Relaxed crystal structures

CuMn2(PO4)3 (P-1), relaxed in HSE06:
{"group": "P-1", "cell": {"a": 8.09, "b": 8.391, "c": 8.388, "alpha": 60.93, "beta": 88.02, "gamma": 61.1}, "sites": [["Cu", "1a", 0, 0, 0], ["Cu", "1f", 0.5, 0, 0.5], ["Mn", "2i", 0.0682, 0.2947, 0.3474], ["Mn", "2i", 0.4273, 0.7146, 0.1446], ["P", "2i", 0.2408, 0.2032, 0.0412], ["P", "2i", 0.2663, 0.4781, 0.473], ["P", "2i", 0.2621, 0.7757, 0.7592], ["O", "2i", 0.0619, 0.4, 0.8898], ["O", "2i", 0.0816, 0.6121, 0.5088], ["O", "2i", 0.0653, 0.8205, 0.691], ["O", "2i", 0.2275, 0.006, 0.0766], ["O", "2i", 0.2391, 0.815, 0.927], ["O", "2i", 0.2619, 0.6418, 0.2751], ["O", "2i", 0.2583, 0.1834, 0.2326], ["O", "2i", 0.2726, 0.2993, 0.4584], ["O", "2i", 0.3118, 0.9269, 0.6062], ["O", "2i", 0.434, 0.1746, -0.0038], ["O", "2i", 0.4483, 0.358, 0.6297], ["O", "2i", 0.4231, 0.5415, 0.8363]]}

MnRu2O6 (P-31m), relaxed in HSE06:
{"group": "P-31m", "cell": {"a": 5.008, "c": 4.514}, "sites": [["Mn", "1a", 0, 0, 0], ["Ru", "2d", "1/3", "2/3", 0.5], ["O", "6k", 0.35, 0, 0.267]]}

K4MnFe3O8 (P-4), relaxed in HSE06:
{"group": "P-4", "cell": {"a": 5.754, "c": 7.501}, "sites": [["Mn", "1a", 0, 0, 0], ["Fe", "1d", 0.5, 0.5, 0.5], ["Fe", "2g", 0, 0.5, 0.2401], ["K", "1b", 0, 0, 0.5], ["K", "1c", 0.5, 0.5, 0], ["K", "2g", 0, 0.5, 0.7619], ["O", "4h", 0.1293, 0.2626, 0.1019], ["O", "4h", 0.6217, 0.7513, 0.6286]]}

MnTcO3 (R32), relaxed in HSE06:
{"group": "R32", "cell": {"a": 5.273, "c": 13.949}, "sites": [["Tc", "6c", 0, 0, 0.0993], ["Mn", "6c", 0, 0, 0.3932], ["O", "9d", 0.2833, 0, 0], ["O", "9e", 0.6692, 0, 0.5]]}

BaMnFe3O7 (C2), relaxed in HSE06:
{"group": "C2", "cell": {"a": 5.259, "b": 8.716, "c": 6.917, "beta": 91.96}, "sites": [["Ba", "2a", 0, 0, 0], ["Mn", "2b", 0, 0.9902, 0.5], ["Fe", "2b", 0, 0.33, 0.5], ["Fe", "4c", 0.0088, 0.66, 0.2681], ["O", "2a", 0, 0.6764, 0], ["O", "4c", 0.1429, 0.1514, 0.6608], ["O", "4c", 0.1634, 0.4829, 0.6751], ["O", "4c", 0.1692, 0.8365, 0.6534]]}

Cs4MnFe3O8 (P-4), relaxed in HSE06:
{"group": "P-4", "cell": {"a": 6.061, "c": 7.978}, "sites": [["Mn", "1a", 0, 0, 0], ["Fe", "1d", 0.5, 0.5, 0.5], ["Fe", "2g", 0, 0.5, 0.2419], ["Cs", "1b", 0, 0, 0.5], ["Cs", "1c", 0.5, 0.5, 0], ["Cs", "2g", 0, 0.5, 0.7529], ["O", "4h", 0.076, 0.2605, 0.1065], ["O", "4h", 0.5657, 0.7509, 0.6279]]}

MnOs2O6 (P42/mnm), relaxed in HSE06:
{"group": "P4_2/mnm", "cell": {"a": 4.536, "c": 9.262}, "sites": [["Mn", "2a", 0, 0, 0], ["Os", "4e", 0, 0, 0.3321], ["O", "4f", 0.3048, 0.3048, 0], ["O", "8j", 0.3005, 0.3005, 0.3263]]}

SrMnFe3O7 (C2), relaxed in HSE06:
{"group": "C2", "cell": {"a": 5.249, "b": 8.688, "c": 6.753, "beta": 92.36}, "sites": [["Sr", "2a", 0, 0, 0], ["Mn", "2b", 0, 0.9974, 0.5], ["Fe", "2b", 0, 0.3365, 0.5], ["Fe", "4c", 0.0081, 0.6675, 0.2679], ["O", "2a", 0, 0.6991, 0], ["O", "4c", 0.1401, 0.1567, 0.6678], ["O", "4c", 0.1673, 0.4886, 0.6843], ["O", "4c", 0.173, 0.8439, 0.6543]]}

Cs4MnFe3O8 (P21/m), relaxed in HSE06:
{"group": "P2_1/m", "cell": {"a": 8.006, "b": 6.097, "c": 12.339, "beta": 90.78}, "sites": [["Cs", "2e", 0.1014, 0.25, 0.2125], ["Cs", "2e", 0.1405, 0.25, 0.7044], ["Cs", "2e", 0.3694, 0.25, 0.9653], ["Cs", "2e", 0.3813, 0.25, 0.4521], ["Mn", "2e", 0.8709, 0.25, 0.9765], ["Fe", "2e", 0.6195, 0.25, 0.2275], ["Fe", "2e", 0.6382, 0.25, 0.7334], ["Fe", "2e", 0.8684, 0.25, 0.4826], ["O", "2a", 0, 0, 0], ["O", "2c", 0, 0, 0.5], ["O", "2e", 0.7033, 0.25, 0.5887], ["O", "2e", 0.72, 0.25, 0.0921], ["O", "2e", 0.7722, 0.25, 0.3438], ["O", "2e", 0.8273, 0.25, 0.8261], ["O", "4f", 0.4869, 0.5003, 0.2382]]}

Cs4MnFe3O8 (P21212), relaxed in HSE06:
{"group": "P2_12_12", "cell": {"a": 6.064, "b": 12.125, "c": 7.968}, "sites": [["Cs", "2a", 0, 0, 0.1271], ["Cs", "2b", 0, 0.5, 0.1252], ["Cs", "4c", 0.0043, 0.25, 0.3759], ["Mn", "2a", 0, 0, 0.6293], ["Fe", "2b", 0, 0.5, 0.6126], ["Fe", "4c", 0.0038, 0.2524, 0.8707], ["O", "4c", 0.0667, 0.6221, 0.7464], ["O", "4c", 0.0739, 0.1326, 0.7318], ["O", "4c", 0.2384, 0.4624, 0.4759], ["O", "4c", 0.2432, 0.7827, 0.0014]]}

Cs4MnFe3O8 (P42/m), relaxed in HSE06:
{"group": "P4_2/m", "cell": {"a": 5.759, "c": 17.975}, "sites": [["Mn", "2a", 0, 0, 0], ["Fe", "4i", 0, 0.5, 0.1252], ["Fe", "2f", 0.5, 0.5, 0.25], ["Cs", "2b", 0.5, 0.5, 0], ["Cs", "4i", 0, 0.5, 0.3633], ["Cs", "2e", 0, 0, 0.25], ["O", "8k", 0.0587, 0.2239, 0.0732], ["O", "8k", 0.2498, 0.5581, 0.1882]]}

Cs4MnFe3O8 (C2), relaxed in HSE06:
{"group": "C2", "cell": {"a": 12.113, "b": 12.11, "c": 7.991, "beta": 90.42}, "sites": [["Cs", "4c", 0.1211, 0, 0.131], ["Cs", "4c", 0.123, 0.2535, 0.3734], ["Cs", "4c", 0.1256, 0.7473, 0.3747], ["Cs", "4c", 0.1285, 0.5006, 0.1174], ["Mn", "4c", 0.1264, 0.7501, 0.8772], ["Fe", "4c", 0.1253, 0.0018, 0.6279], ["Fe", "4c", 0.1251, 0.2515, 0.8815], ["Fe", "4c", 0.1255, 0.4994, 0.6307], ["O", "2a", 0, 0.2899, 0], ["O", "2a", 0, 0.7843, 0], ["O", "2b", 0, 0.4705, 0.5], ["O", "2b", 0, 0.9651, 0.5], ["O", "4c", 0.0884, 0.6187, 0.7705], ["O", "4c", 0.0938, 0.1298, 0.747], ["O", "4c", 0.1565, 0.8843, 0.7731], ["O", "4c", 0.164, 0.3735, 0.7524], ["O", "4c", 0.2377, 0.2134, 0.032], ["O", "4c", 0.2494, 0.5322, 0.5011]]}

Cs4MnFe3O8 (P1), relaxed in HSE06:
{"group": "P1", "cell": {"a": 6.008, "b": 6.989, "c": 8.34, "alpha": 88.55, "beta": 89.03, "gamma": 66.02}, "sites": [["Cs", "1a", 0, 0, 0], ["Cs", "1a", 0.144, 0.6534, 0.4931], ["Cs", "1a", 0.4805, 0.9987, 0.3631], ["Cs", "1a", 0.6705, 0.6622, 0.8534], ["Mn", "1a", 0.3838, 0.2375, 0.7884], ["Fe", "1a", 0.2833, 0.4254, 0.07], ["Fe", "1a", 0.7681, 0.4219, 0.2883], ["Fe", "1a", 0.8694, 0.2294, 0.5686], ["O", "1a", 0.1688, 0.1861, 0.6561], ["O", "1a", 0.214, 0.5147, 0.8532], ["O", "1a", 0.4559, 0.1454, 0.0006], ["O", "1a", 0.4832, 0.5242, 0.1723], ["O", "1a", 0.6889, 0.1126, 0.6874], ["O", "1a", 0.7075, 0.5158, 0.5029], ["O", "1a", 0.905, 0.1351, 0.3531], ["O", "1a", 0.9986, 0.4902, 0.1836]]}
